Relaxed surfaces of BaPd3Cu2 (P6/mmm)

Miller indices refer to the conventional cell with roughly a = 5.5 Å, c = 4.1 Å. A slab's termination, or an adsorbate's site, needn't be the most stable one. Unless it was free, the lattice is the bulk crystal's, which may come from another functional.

A (0001) slab (8 Ba, 16 Cu and 24 Pd atoms), relaxed in r2SCAN:
48
Lattice="5.5758 0 0 0 9.6575 0 0 0 31.9727" pbc="T T F"
Cu 2.788 7.603 8.041
Cu 0 6.647 8.051
Ba 0 0.227 8.198
Pd 2.788 9.656 9.814
Pd 0 4.814 9.877
Pd 1.393 2.39 9.988
Pd 4.183 2.39 9.988
Pd 1.366 7.307 10.04
Pd 4.21 7.307 10.04
Ba 2.788 4.816 11.711
Cu 2.788 1.489 11.945
Cu 0 3.293 11.953
Cu 0 6.31 11.966
Cu 2.788 8.177 11.975
Ba 0 0.029 12.09
Pd 1.401 2.419 13.942
Pd 4.175 2.419 13.942
Pd 1.397 7.237 13.934
Pd 4.179 7.237 13.934
Pd 0 4.817 14.018
Pd 2.788 0.006 14.054
Ba 2.788 4.826 15.897
Cu 2.788 1.689 16
Cu 0 3.132 15.986
Cu 0 6.517 15.973
Cu 2.788 7.961 15.986
Ba 0 9.655 16.075
Pd 0 4.835 17.919
Pd 1.391 2.409 18.039
Pd 4.185 2.409 18.039
Pd 1.387 7.248 18.031
Pd 4.189 7.248 18.031
Pd 2.788 9.646 17.955
Ba 2.788 4.858 19.883
Cu 2.788 1.481 20.007
Cu 0 3.348 19.998
Cu 0 6.317 20.028
Cu 2.788 8.122 20.02
Ba 0 9.645 20.262
Pd 1.422 2.478 21.932
Pd 4.154 2.478 21.932
Pd 1.395 7.219 21.984
Pd 4.181 7.219 21.984
Pd 2.788 9.643 22.095
Pd 0 4.827 22.159
Ba 2.788 5.056 23.775
Cu 2.788 1.819 23.922
Cu 0 2.775 23.932

A (11-21) slab (10 Ba, 20 Cu and 30 Pd atoms), relaxed in r2SCAN:
60
Lattice="6.8874 0 0 -0.2331 13.7729 0 0 0 27.2758" pbc="T T F"
Pd 6.874 0.017 8.005
Ba 4.533 2.186 8.87
Ba 4.52 9.213 8.981
Cu 2.02 13.495 9.042
Cu -0.016 4.542 9.142
Pd 4.584 5.683 9.108
Cu 2.175 6.8 9.115
Pd 1.054 9.095 9.117
Cu 0.081 11.552 9.056
Pd 1.121 2.139 9.174
Pd 4.525 12.615 9.164
Pd 2.331 4.461 10.097
Pd 2.313 11.287 10.211
Cu 2.434 2.224 11.348
Cu 4.644 4.396 11.279
Pd 3.461 6.741 11.334
Cu 2.258 8.977 11.314
Pd -0.05 10.225 11.322
Pd 3.292 13.675 11.336
Pd 0.072 3.331 11.374
Ba -0.025 6.765 11.4
Cu 4.561 11.394 11.376
Ba -0.103 13.687 11.402
Pd 4.719 2.136 12.478
Pd 4.575 9.045 12.453
Pd 2.442 1.012 13.647
Ba 2.374 4.438 13.638
Pd 5.817 4.438 13.638
Cu 4.606 6.718 13.623
Pd 2.305 7.864 13.629
Cu 0.021 9.06 13.636
Ba 2.257 11.325 13.638
Pd 5.701 11.325 13.638
Cu 4.492 13.589 13.639
Cu 0.141 2.158 13.653
Pd 0.028 6.74 14.798
Pd -0.061 13.604 14.823
Pd 1.286 2.135 15.941
Ba 4.772 2.112 15.875
Pd 4.675 5.546 15.902
Cu 2.313 6.652 15.928
Pd 1.221 8.974 15.939
Ba 4.617 8.962 15.874
Cu -0.048 11.255 15.9
Cu 0.104 4.48 15.997
Pd 4.564 12.424 15.953
Cu 2.256 13.672 15.962
Pd 2.201 11.363 17.064
Pd 2.416 4.416 17.179
Cu 4.763 4.334 18.134
Pd 3.626 6.737 18.102
Pd -0.011 10.034 18.112
Cu 2.572 2.076 18.161
Pd 0.163 3.193 18.168
Cu 2.494 9.154 18.234
Cu 4.433 11.097 18.22
Pd 3.459 13.555 18.159
Ba -0.006 13.436 18.295
Ba 0.214 6.69 18.405
Pd 4.76 8.859 19.271

A (20-21) slab (10 Ba, 20 Cu and 30 Pd atoms), relaxed in r2SCAN:
60
Lattice="9.8224 0 0 -3.1652 10.6929 0 0 0 26.1646" pbc="T T F"
Ba 6.432 10.627 8.035
Cu 1.755 9.272 8.727
Cu 3.214 3.842 8.836
Pd 0.824 3.067 8.95
Pd 5.666 3.133 8.998
Pd 4.85 5.817 9.012
Pd -0.724 8.594 8.977
Pd 6.598 0.527 9.052
Pd 4.221 8.499 9.051
Cu 8.109 2.618 9.33
Cu 6.652 7.573 9.311
Ba 1.608 6.32 9.78
Ba 3.392 0.986 9.998
Cu 6.805 4.924 10.389
Cu 5.048 10.221 10.742
Pd 0.066 1.469 10.973
Pd -0.654 4.166 11.005
Pd -1.464 6.836 10.997
Pd -2.334 9.484 10.96
Pd 4.281 4.181 11.11
Pd 2.626 9.487 11.08
Cu 1.838 3.45 11.24
Cu 0.188 8.792 11.32
Ba 6.68 2.031 12.093
Ba 5.043 7.261 12.075
Cu 1.737 0.492 12.693
Cu 0.192 5.886 12.655
Pd 3.405 2.459 13.077
Pd 2.619 5.136 13.082
Pd 7.53 5.136 13.082
Pd 1.833 7.813 13.088
Pd 1.036 10.483 13.082
Pd 5.948 10.483 13.082
Cu 5.046 4.387 13.509
Cu 3.501 9.78 13.472
Ba 0.195 3.011 14.089
Ba -1.442 8.242 14.071
Cu 5.05 1.481 14.844
Cu 3.4 6.823 14.924
Pd 2.612 0.786 15.084
Pd 0.958 6.092 15.055
Pd 7.572 0.789 15.205
Pd 6.702 3.437 15.168
Pd 5.892 6.107 15.159
Pd 5.172 8.803 15.191
Cu 0.19 0.051 15.423
Cu -1.567 5.349 15.776
Ba 1.846 9.287 16.166
Ba 3.63 3.953 16.384
Cu 6.951 7.655 16.835
Cu 8.408 2.7 16.853
Pd 1.017 1.774 17.114
Pd -1.36 9.746 17.112
Pd 5.962 1.678 17.187
Pd 0.388 4.456 17.152
Pd -0.428 7.14 17.167
Pd 4.414 7.206 17.214
Cu 2.025 6.431 17.329
Cu 3.483 1.001 17.438
Ba 5.463 10.339 18.13

A (10-10) slab (6 Ba, 12 Cu and 18 Pd atoms), relaxed in r2SCAN:
36
Lattice="6.8874 0 0 2.1404 6.5464 0 0 0 30.2863" pbc="T T F"
Pd 7.958 3.295 8.088
Ba 4.524 3.284 8.228
Cu 1.992 1.401 9.507
Cu 7.028 5.132 9.588
Pd 4.446 0.94 10.354
Pd 6.739 2.56 10.352
Pd 2.303 3.981 10.356
Pd 4.578 5.622 10.355
Cu 9.017 6.54 10.651
Cu 4.535 3.287 11.46
Pd 5.811 1.503 12.726
Ba 2.174 1.578 12.662
Pd 3.223 5.046 12.728
Ba 6.857 4.973 12.804
Cu 4.449 3.226 14.12
Cu 0.093 0.067 14.54
Pd 4.572 0.818 15.143
Pd 6.756 2.553 15.145
Pd 2.199 4.091 15.143
Pd 4.528 5.63 15.141
Cu 2.164 1.569 15.747
Cu 6.836 4.957 16.167
Ba 4.428 3.21 17.482
Ba 0.083 0.059 17.624
Pd 3.333 0.134 17.56
Pd 1.174 3.137 17.558
Cu 6.75 4.896 18.826
Cu 2.268 1.643 19.635
Pd 4.699 0.697 19.933
Pd 6.707 2.561 19.931
Pd 2.094 4.202 19.931
Pd 4.545 5.623 19.934
Cu 4.257 3.051 20.698
Cu 0.265 0.236 20.779
Ba 6.761 4.899 22.058
Pd 3.327 4.888 22.198

A (11-21) slab (5 Ba, 10 Cu and 15 Pd atoms), relaxed in r2SCAN with the first 12 atoms held:
30
Lattice="6.8874 0 0 0.1166 6.8864 0 0 0 26.1282" pbc="T T F"
Ba 0.117 0.115 11.343
Pd 3.56 0.115 11.343
Cu 4.747 2.41 11.343
Pd 0.175 3.558 11.343
Cu 2.49 4.706 11.343
Pd 4.805 4.725 12.49
Cu 4.747 0.153 13.638
Ba 2.49 2.448 13.638
Pd 5.934 2.448 13.638
Cu 0.233 4.744 13.638
Pd 2.548 5.891 13.638
Pd 0.175 0.172 14.785
Pd 7.001 6.883 8.027
Ba 4.686 4.607 8.896
Cu 2.283 0.233 9.028
Cu 0.271 2.279 9.028
Pd 4.743 1.158 9.144
Pd 1.238 4.723 9.144
Pd 2.507 2.465 10.164
Ba 4.869 4.787 15.837
Pd 4.79 1.335 15.932
Pd 1.415 4.767 15.932
Cu 2.464 0.145 15.956
Cu 0.187 2.461 15.956
Pd 2.485 2.444 17.121
Pd 3.697 0.199 18.149
Cu 4.786 2.671 18.148
Pd 0.261 3.693 18.149
Cu 2.752 4.741 18.148
Ba 0.228 0.224 18.279

A (10-11) slab (5 Ba, 10 Cu and 15 Pd atoms), relaxed in r2SCAN with the first 11 atoms held:
30
Lattice="5.5758 0 0 2.7879 6.298 0 0 0 30.2666" pbc="T T F"
Pd 1.394 2.042 13.067
Pd 4.182 2.042 13.067
Ba 5.576 5.191 13.067
Cu 2.788 3.957 14.1
Pd 5.576 0.191 14.617
Cu 5.576 2.723 15.133
Ba 2.788 1.489 16.167
Pd 4.182 4.638 16.167
Pd 6.97 4.638 16.167
Cu 5.576 0.255 17.2
Pd 5.576 2.787 17.717
Cu 5.576 5.268 8.001
Pd 2.788 1.441 8.593
Cu 2.788 3.98 8.837
Ba 5.576 2.525 9.828
Pd 4.171 5.756 9.996
Pd 6.98 5.756 9.996
Cu 2.788 1.35 11.055
Pd 2.788 3.881 11.485
Cu 5.576 0.135 12.039
Cu 5.576 5.316 18.247
Ba 2.788 4.087 19.226
Pd 1.382 0.925 19.281
Pd 4.194 0.925 19.281
Cu 5.576 2.857 20.288
Pd 5.576 5.449 20.846
Cu 2.788 1.709 21.282
Pd 4.169 3.587 22.255
Pd 6.982 3.587 22.255
Ba 5.576 0.369 22.369

A (21-30) slab (12 Ba, 24 Cu and 36 Pd atoms), relaxed in r2SCAN:
72
Lattice="8.0864 0 0 0 14.7521 0 0 0 26.7506" pbc="T T F"
Pd 2.028 12.775 8.069
Ba 0.008 5.134 8.202
Cu 0.012 1.742 8.685
Cu 4.052 2.412 8.813
Pd 2.248 0.601 8.917
Pd 1.913 7.87 8.904
Pd 6.16 7.869 8.9
Pd 5.87 0.575 8.958
Cu 8.082 14.034 8.976
Cu 4.064 13.6 9.355
Ba 8.08 10.667 9.519
Ba 3.988 10.404 9.719
Pd 1.839 3.133 9.829
Pd 6.259 3.129 9.82
Cu 4.04 7.054 10.063
Cu 4.044 4.318 10.487
Cu 8.081 7.55 10.497
Pd 6.21 13.16 10.585
Pd 1.915 5.775 10.673
Pd 6.169 5.769 10.659
Pd 1.891 13.176 10.672
Cu 0.001 4.156 11.309
Pd 2.158 8.429 11.518
Pd 5.918 8.422 11.51
Ba 4.043 1.156 11.628
Ba 0.002 0.948 11.68
Cu 4.052 12.738 11.956
Cu 8.08 12.482 12.21
Pd 2.1 11.044 12.403
Pd 5.983 11.04 12.355
Pd 2.204 3.719 12.527
Pd 5.877 3.723 12.516
Cu 8.084 9.507 12.454
Cu 4.041 9.404 12.969
Ba 4.042 6.245 13.244
Pd 2.022 13.709 13.386
Pd 6.065 13.688 13.365
Ba 8.085 6.399 13.507
Cu 8.084 3.241 13.782
Pd 1.834 8.922 14.235
Pd 6.247 8.926 14.224
Pd 6.143 1.6 14.347
Cu 4.041 3.137 14.296
Pd 1.939 1.605 14.396
Cu 4.037 0.162 14.54
Cu 0.009 14.659 14.794
Ba 0 11.489 15.123
Ba 4.046 11.696 15.071
Pd 1.875 4.222 15.241
Pd 6.201 4.216 15.232
Cu 4.044 8.489 15.442
Pd 2.125 6.876 16.092
Pd 5.958 6.87 16.078
Pd 5.934 14.22 16.078
Pd 2.167 14.237 16.165
Cu 4.038 5.094 16.253
Cu 0.001 8.327 16.264
Cu 8.083 5.591 16.687
Pd 2.216 9.516 16.931
Pd 5.882 9.511 16.922
Ba 8.031 2.241 17.032
Ba 4.037 1.977 17.232
Cu 0.021 13.797 17.395
Pd 5.956 4.775 17.847
Pd 6.291 12.044 17.834
Pd 1.827 12.07 17.793
Cu 4.039 13.363 17.774
Pd 2.117 4.775 17.851
Cu 0.009 10.233 17.937
Cu 4.055 10.902 18.066
Ba 4.051 7.511 18.549
Pd 6.071 14.622 18.681

A (21-31) slab (14 Ba, 28 Cu and 42 Pd atoms), relaxed in r2SCAN:
84
Lattice="9.8224 0 0 -3.4921 13.3249 0 0 0 27.4443" pbc="T T F"
Pd 6.291 11.071 8.053
Cu 6.337 6.222 8.547
Cu 4.554 12.822 8.513
Ba 4.586 3.441 8.685
Ba 2.976 10.063 8.67
Pd 0.718 0.23 8.826
Pd 5.685 0.226 8.761
Pd -1.024 6.858 8.79
Pd 3.943 6.862 8.764
Cu 3.163 0.516 9.316
Cu 1.435 7.161 9.307
Cu -1.55 11.467 9.634
Pd 1.657 2.643 9.651
Cu 0.212 4.874 9.707
Pd -0.076 9.276 9.652
Ba 8.298 2.05 10.349
Pd 2.582 5.191 10.448
Ba 6.561 8.706 10.379
Pd 0.824 11.84 10.386
Pd 7.521 5.184 10.466
Pd 5.732 11.872 10.527
Cu 5.061 5.863 10.789
Cu 3.289 12.536 10.808
Pd 4.987 1.114 11.203
Pd 3.255 7.783 11.21
Cu 1.566 9.69 11.531
Cu 3.292 3.013 11.554
Pd 0.835 3.709 12.045
Pd 5.761 3.665 11.984
Pd 4.015 10.335 12.023
Pd -0.899 10.386 12.047
Ba 1.751 0.31 12.087
Ba 0.008 6.993 12.093
Cu 8.207 4.246 12.703
Cu 6.472 10.922 12.725
Pd 6.54 6.213 12.861
Pd 4.797 12.891 12.881
Cu 6.655 1.521 13.155
Cu 4.909 8.167 13.161
Pd 4.202 2.087 13.722
Pd 9.113 2.087 13.722
Ba 3.334 5.415 13.732
Pd 2.456 8.749 13.722
Pd 7.367 8.749 13.722
Ba 1.577 12.084 13.712
Cu 1.748 2.653 14.289
Cu 0.002 9.332 14.284
Pd 0.114 4.608 14.563
Pd -1.629 11.286 14.583
Cu -1.561 6.577 14.719
Cu -3.296 13.253 14.742
Pd 7.568 0.465 15.399
Ba 6.652 3.864 15.358
Pd 5.81 7.112 15.397
Pd 0.896 7.163 15.421
Ba 4.904 10.506 15.352
Pd 2.643 0.509 15.46
Cu 5.111 1.161 15.89
Cu 3.346 7.809 15.914
Pd 3.417 3.06 16.242
Pd 1.656 9.716 16.234
Cu 1.622 4.962 16.636
Cu -0.15 11.635 16.655
Pd -0.821 5.627 16.917
Pd -2.61 12.314 16.978
Pd 2.329 12.308 16.996
Ba 0.105 2.124 17.095
Pd 4.087 5.659 17.059
Ba -1.65 8.793 17.065
Cu 4.699 12.625 17.738
Pd 6.747 1.531 17.793
Cu 6.462 6.032 17.811
Pd 4.987 8.223 17.792
Cu 5.241 3.658 18.128
Cu 3.476 10.338 18.137
Pd 7.685 3.944 18.618
Pd 2.718 3.948 18.683
Pd 0.968 10.637 18.681
Pd 5.936 10.641 18.655
Ba 3.817 0.733 18.76
Ba 1.935 7.435 18.774
Cu 0.357 4.677 18.932
Cu -1.426 11.277 18.898
Pd -1.38 6.427 19.391

A (10-11) slab (10 Ba, 20 Cu and 30 Pd atoms), relaxed in r2SCAN:
60
Lattice="6.8874 0 0 2.3735 10.1971 0 0 0 31.2999" pbc="T T F"
Pd 4.66 8.208 7.978
Cu 2.681 4.288 8.405
Cu 6.871 9.114 8.663
Ba 2.295 1.106 9.245
Ba 6.95 6.057 9.337
Pd 5.732 1.022 9.496
Pd 2.411 8.722 9.472
Pd 4.726 3.537 9.557
Pd 3.626 6.24 9.554
Cu 4.846 8.325 10.438
Cu 6.961 2.995 10.549
Pd 2.366 4.12 10.915
Pd 7.123 9.236 11.129
Cu 0.187 0.15 11.461
Cu 4.723 5.086 11.557
Pd 7.075 4.664 12.524
Ba 2.505 7.248 12.524
Pd 5.917 7.185 12.515
Pd 1.357 2.12 12.568
Ba 4.729 2.06 12.598
Pd 4.807 9.761 12.556
Cu 2.532 4.201 13.518
Cu 7.084 9.215 13.65
Pd 0.16 0.081 14.084
Pd 4.823 5.18 14.104
Cu 2.477 1.085 14.642
Cu 7.127 6.213 14.603
Pd 3.677 3.152 15.65
Ba 7.121 3.152 15.65
Pd 2.55 5.701 15.619
Ba 4.864 8.251 15.65
Pd 8.307 8.251 15.65
Pd 4.804 0.603 15.681
Cu 0.226 0.092 16.697
Cu 4.877 5.219 16.658
Pd 2.53 1.124 17.196
Pd 7.194 6.223 17.216
Cu 2.643 7.287 17.65
Cu 4.822 2.103 17.782
Ba 2.625 4.245 18.701
Pd 5.996 4.184 18.732
Pd 4.92 6.74 18.744
Pd 7.166 1.64 18.776
Pd 3.81 9.316 18.785
Ba 7.222 9.253 18.776
Cu 2.63 1.218 19.742
Cu 7.166 6.154 19.839
Pd 2.604 7.265 20.171
Pd 4.987 2.184 20.385
Cu 7.28 3.309 20.751
Cu 4.881 8.176 20.862
Pd 3.728 0.064 21.746
Pd 2.628 2.767 21.743
Pd 1.622 5.282 21.804
Pd 7.316 7.78 21.828
Ba 0.404 0.247 21.963
Ba 5.058 5.198 22.055
Cu 2.856 7.387 22.637
Cu 4.672 2.016 22.895
Pd 5.067 8.294 23.322

A (21-32) slab (16 Ba, 32 Cu and 48 Pd atoms), relaxed in r2SCAN with the first 32 atoms held:
96
Lattice="6.8874 0 0 -2.6066 23.3343 0 0 0 26.6376" pbc="T T F"
Cu -0.233 8.174 11.513
Cu 1.907 19.842 11.513
Ba 2.024 10.425 11.964
Pd 5.468 10.425 11.964
Pd 0.721 22.092 11.964
Ba 4.164 22.092 11.964
Cu 2.14 1.008 12.416
Cu 4.281 12.676 12.416
Pd -0.175 2.134 12.641
Pd 4.339 7.967 12.641
Pd 1.966 13.801 12.641
Pd -0.408 19.635 12.641
Cu 4.397 3.259 12.867
Cu -0.35 14.926 12.867
Ba -0.233 5.51 13.319
Pd 3.211 5.51 13.319
Pd -1.536 17.177 13.319
Ba 1.907 17.177 13.319
Cu 2.024 7.76 13.77
Cu 4.164 19.428 13.77
Pd 2.082 3.052 13.996
Pd -0.291 8.886 13.996
Pd 4.223 14.719 13.996
Pd 1.849 20.553 13.996
Cu 4.281 10.011 14.222
Cu -0.466 21.678 14.222
Pd 0.954 0.594 14.673
Ba 4.397 0.594 14.673
Ba -0.35 12.262 14.673
Pd 3.094 12.262 14.673
Cu -0.233 2.845 15.125
Cu 1.907 14.512 15.125
Ba 4.491 1.813 7.996
Pd 1.061 1.878 8.041
Cu -0.016 4.122 8.437
Cu 1.971 16.054 8.389
Pd 4.442 5.166 8.643
Pd 2.156 10.956 8.643
Pd -0.398 16.961 8.709
Pd 4.211 22.762 8.699
Cu 4.112 17.863 8.835
Cu 2.136 6.264 8.869
Ba 4.496 8.634 9.098
Ba -0.34 20.25 9.103
Pd 3.191 20.282 9.322
Pd 1.039 8.628 9.366
Cu -0.119 10.991 9.718
Cu 1.951 22.449 9.772
Pd 2.243 0.272 9.921
Pd -0.197 6.197 9.865
Pd 4.289 11.854 10.009
Pd 1.893 17.893 9.98
Cu 1.853 12.987 10.057
Cu -0.102 1.46 10.197
Ba 4.353 15.157 10.458
Pd 5.575 3.687 10.619
Pd 0.884 15.315 10.581
Ba 2.138 3.691 10.697
Cu 4.391 5.991 11.021
Cu -0.391 17.571 11.089
Pd 4.45 1.224 11.266
Pd 2.091 7.042 11.303
Pd -0.34 12.92 11.307
Pd 4.226 18.691 11.288
Pd 4.336 3.996 15.35
Pd 2.014 9.766 15.33
Pd -0.417 15.645 15.335
Pd 4.112 21.462 15.372
Cu 2.065 5.116 15.549
Cu 4.17 16.696 15.617
Ba -0.464 18.996 15.94
Pd 2.987 19 16.019
Pd 0.79 7.372 16.056
Ba 4.209 7.53 16.179
Cu 1.776 21.227 16.441
Cu -0.179 9.7 16.581
Pd 4.273 10.833 16.628
Pd -0.219 4.793 16.657
Pd -0.569 22.415 16.717
Pd 1.872 16.49 16.772
Cu 6.61 0.238 16.866
Cu 1.793 11.696 16.92
Pd 5.371 2.405 17.316
Pd 0.635 14.059 17.272
Ba 2.015 2.437 17.535
Ba 4.065 14.053 17.54
Cu 4.449 4.824 17.803
Cu -0.462 16.422 17.769
Pd 2.073 5.725 17.929
Pd 1.744 23.259 17.939
Pd -0.482 11.73 17.995
Pd 4.12 17.521 17.994
Cu -0.297 6.633 18.248
Cu 1.69 18.564 18.2
Pd 0.613 20.808 18.596
Ba 4.071 20.874 18.641

A (21-32) slab (8 Ba, 16 Cu and 24 Pd atoms), relaxed in r2SCAN with the first 19 atoms held:
48
Lattice="6.8874 0 0 2.1404 11.6672 0 0 0 26.186" pbc="T T F"
Cu 2.14 6.338 11.061
Ba 4.397 8.588 11.513
Pd 7.841 8.588 11.513
Cu 6.654 10.839 11.964
Pd 2.199 0.297 12.19
Pd 6.713 6.131 12.19
Cu 6.771 1.423 12.416
Ba 2.14 3.673 12.867
Pd 5.584 3.673 12.867
Cu 4.397 5.924 13.319
Pd 4.456 1.215 13.545
Pd 2.082 7.049 13.545
Cu 6.654 8.174 13.77
Ba 2.024 10.425 14.222
Pd 5.468 10.425 14.222
Cu 2.14 1.008 14.673
Pd 6.713 2.134 14.899
Pd 4.339 7.967 14.899
Cu 4.397 3.259 15.125
Cu 2.156 2.478 7.944
Pd 4.524 9.144 8.195
Pd 6.723 3.469 8.257
Cu 4.392 4.456 8.391
Ba 6.853 6.777 8.648
Pd 3.406 6.82 8.929
Cu 2.245 9.156 9.27
Pd 2.151 4.386 9.493
Pd 6.661 10.022 9.562
Cu 4.231 11.178 9.6
Ba 4.584 1.682 10.005
Pd 1.104 1.821 10.146
Cu 6.749 4.097 10.631
Pd 4.464 5.188 10.848
Pd 2.035 11.084 10.857
Ba 6.663 5.51 15.473
Pd 3.204 5.519 15.579
Cu 2.008 7.755 15.978
Pd 2.126 2.989 16.294
Pd 6.543 8.915 16.27
Cu 4.222 10.07 16.415
Pd 0.851 0.59 16.882
Ba 4.375 0.594 17.071
Cu 6.713 3.005 17.336
Pd 4.361 4.026 17.53
Pd 1.965 9.772 17.495
Cu 1.889 5.018 17.756
Pd 7.743 7.295 18.132
Ba 4.295 7.358 18.18

A (11-22) slab (7 Ba, 14 Cu and 21 Pd atoms), relaxed in r2SCAN:
42
Lattice="6.8874 0 0 0 9.6575 0 0 0 27.2562" pbc="T T F"
Pd 0.224 7.267 8.153
Cu 2.655 3.586 8.707
Ba 2.46 9.603 8.652
Cu 2.439 6.191 8.759
Pd 5.769 9.621 8.769
Pd 4.653 2.296 9.643
Pd 4.69 7.256 9.569
Ba 6.858 4.775 10.215
Cu 0.079 1.428 10.367
Cu 0.132 8.188 10.431
Pd 3.658 4.852 10.504
Pd 2.337 2.43 11.058
Pd 2.419 7.26 11.133
Cu 4.758 6.509 12.028
Pd 1.387 0.029 12.062
Cu 4.654 3.137 12.079
Ba 4.71 9.646 12.055
Pd 0.147 2.428 12.739
Pd 0.181 7.238 12.79
Cu 2.49 1.806 13.628
Pd 5.934 4.827 13.628
Ba 2.49 4.879 13.628
Cu 2.49 7.957 13.628
Pd 4.834 2.428 14.517
Pd 4.799 7.238 14.466
Pd 3.593 0.029 15.194
Cu 0.326 3.137 15.177
Cu 0.222 6.509 15.228
Ba 0.27 9.646 15.201
Pd 2.562 7.26 16.123
Pd 2.643 2.43 16.198
Pd 1.322 4.852 16.752
Cu 4.848 8.188 16.825
Cu 4.901 1.428 16.889
Ba 5.009 4.775 17.041
Pd 0.327 2.296 17.613
Pd 0.29 7.256 17.687
Cu 2.325 3.586 18.549
Cu 2.541 6.191 18.498
Pd 6.099 9.621 18.487
Ba 2.52 9.603 18.605
Pd 4.756 7.267 19.103
